Relaxed surfaces of Hf2MoTl (Fm-3m)

Miller indices refer to the conventional cell with roughly a = 6.9 Å. A slab's termination, or an adsorbate's site, needn't be the most stable one. Unless it was free, the lattice is the bulk crystal's, which may come from another functional.

A (110) slab (8 Hf, 4 Mo and 4 Tl atoms), relaxed in r2SCAN:
16
Lattice="4.8299 0 0 0 6.8305 0 0 0 22.2448" pbc="T T F"
Tl 0 3.415 7.104
Mo 0 0 7.601
Hf 2.415 1.637 7.629
Hf 2.415 5.194 7.629
Hf 0 1.671 9.762
Hf 0 5.16 9.762
Mo 2.415 3.415 9.855
Tl 2.415 0 10.163
Tl 0 3.415 12.082
Mo 0 0 12.39
Hf 2.415 1.745 12.483
Hf 2.415 5.086 12.483
Hf 0 1.778 14.616
Mo 2.415 3.415 14.644
Hf 0 5.052 14.616
Tl 2.415 0 15.141

A (110) slab with H added as an adsorbate (1 H, 16 Hf, 8 Mo and 8 Tl atoms), relaxed in r2SCAN with the first 16 atoms held:
33
Lattice="4.8299 6.8305 0 -4.8299 6.8305 0 0 0 22.2448" pbc="T T F"
Tl 0 3.415 5.854
Tl 0 10.246 5.854
Mo 0 0 6.351
Hf -2.415 5.194 6.379
Hf 2.415 5.194 6.379
Mo 0 6.83 6.351
Hf -2.415 8.467 6.379
Hf 2.415 8.467 6.379
Hf 0 1.671 8.512
Hf 0 5.16 8.512
Hf 0 8.501 8.512
Hf 0 11.99 8.512
Mo -2.415 3.415 8.605
Mo 2.415 3.415 8.605
Tl -2.415 6.83 8.913
Tl 2.415 6.83 8.913
Tl 0.013 3.415 10.843
Tl 0.066 10.246 10.858
Mo -4.821 6.836 11.126
Mo 0.009 6.825 11.126
Hf -2.391 5.11 11.221
Hf 2.442 5.077 11.225
Hf -2.388 8.584 11.225
Hf 2.439 8.551 11.221
Mo 2.402 10.246 13.349
Hf 0.013 1.781 13.394
Hf 0.013 5.05 13.394
Hf -0.007 8.585 13.366
Mo -2.362 10.246 13.394
Hf -0.007 11.906 13.366
Tl -2.418 6.82 13.893
Tl 2.412 6.841 13.893
H -0.836 3.415 14.43

A (110) slab with H added as an adsorbate (1 H, 16 Hf, 8 Mo and 8 Tl atoms), relaxed in r2SCAN with the first 16 atoms held:
33
Lattice="4.8299 6.8305 0 -4.8299 6.8305 0 0 0 22.2448" pbc="T T F"
Tl 0 3.415 5.854
Tl 0 10.246 5.854
Mo 0 0 6.351
Hf -2.415 5.194 6.379
Hf 2.415 5.194 6.379
Mo 0 6.83 6.351
Hf -2.415 8.467 6.379
Hf 2.415 8.467 6.379
Hf 0 1.671 8.512
Hf 0 5.16 8.512
Hf 0 8.501 8.512
Hf 0 11.99 8.512
Mo -2.415 3.415 8.605
Mo 2.415 3.415 8.605
Tl -2.415 6.83 8.913
Tl 2.415 6.83 8.913
Tl 0 3.417 10.838
Tl 0 10.247 10.83
Mo 0 6.845 11.113
Mo 0 13.647 11.113
Hf -2.415 5.089 11.231
Hf 2.415 5.089 11.231
Hf -2.415 8.576 11.23
Hf 2.415 8.576 11.23
Hf 0 1.722 13.351
Hf 0 5.112 13.354
Hf 0 8.624 13.363
Mo -2.402 10.248 13.401
Mo 2.402 10.248 13.401
Hf 0 11.871 13.365
Tl -2.415 6.833 13.909
Tl 2.415 6.833 13.909
H 0 3.416 14.487

A (110) slab with N added as an adsorbate (16 Hf, 8 Mo, 1 N and 8 Tl atoms), relaxed in r2SCAN with the first 16 atoms held:
33
Lattice="4.8299 6.8305 0 -4.8299 6.8305 0 0 0 22.2448" pbc="T T F"
Tl 0 3.415 5.854
Tl 0 10.246 5.854
Mo 0 0 6.351
Hf -2.415 5.194 6.379
Hf 2.415 5.194 6.379
Mo 0 6.83 6.351
Hf -2.415 8.467 6.379
Hf 2.415 8.467 6.379
Hf 0 1.671 8.512
Hf 0 5.16 8.512
Hf 0 8.501 8.512
Hf 0 11.99 8.512
Mo -2.415 3.415 8.605
Mo 2.415 3.415 8.605
Tl -2.415 6.83 8.913
Tl 2.415 6.83 8.913
Tl -0.012 3.415 10.84
Tl 0.072 10.246 10.874
Mo -0.01 0.014 11.096
Mo -0.01 6.816 11.096
Hf -2.416 5.134 11.247
Hf 2.441 5.067 11.202
Hf 2.414 8.527 11.247
Hf -2.389 8.594 11.202
Hf -0.015 8.575 13.378
Mo -2.26 10.246 13.376
Mo 2.266 10.246 13.393
Hf -0.015 11.916 13.378
Hf 0.032 1.763 13.455
Hf 0.032 5.068 13.455
Tl -2.399 6.838 13.87
Tl 2.431 6.823 13.87
N -0.779 3.415 14.268

A (110) slab with N added as an adsorbate (16 Hf, 8 Mo, 1 N and 8 Tl atoms), relaxed in r2SCAN with the first 16 atoms held:
33
Lattice="4.8299 6.8305 0 -4.8299 6.8305 0 0 0 22.2448" pbc="T T F"
Tl 0 3.415 5.854
Tl 0 10.246 5.854
Mo 0 0 6.351
Hf -2.415 5.194 6.379
Hf 2.415 5.194 6.379
Mo 0 6.83 6.351
Hf -2.415 8.467 6.379
Hf 2.415 8.467 6.379
Hf 0 1.671 8.512
Hf 0 5.16 8.512
Hf 0 8.501 8.512
Hf 0 11.99 8.512
Mo -2.415 3.415 8.605
Mo 2.415 3.415 8.605
Tl -2.415 6.83 8.913
Tl 2.415 6.83 8.913
Tl 0 3.415 10.865
Tl 0 10.246 10.852
Mo 0 6.909 11.064
Mo 0 13.582 11.065
Hf -2.403 5.106 11.247
Hf 2.403 5.106 11.247
Hf -2.426 8.556 11.247
Hf 2.426 8.556 11.247
Hf 0 1.527 13.415
Mo -2.272 3.416 13.389
Mo 2.272 3.416 13.389
Hf 0 5.304 13.415
Hf 0 8.688 13.43
Hf 0 11.804 13.43
Tl -2.415 6.831 13.974
Tl 2.415 6.831 13.974
N 0 3.415 14.062
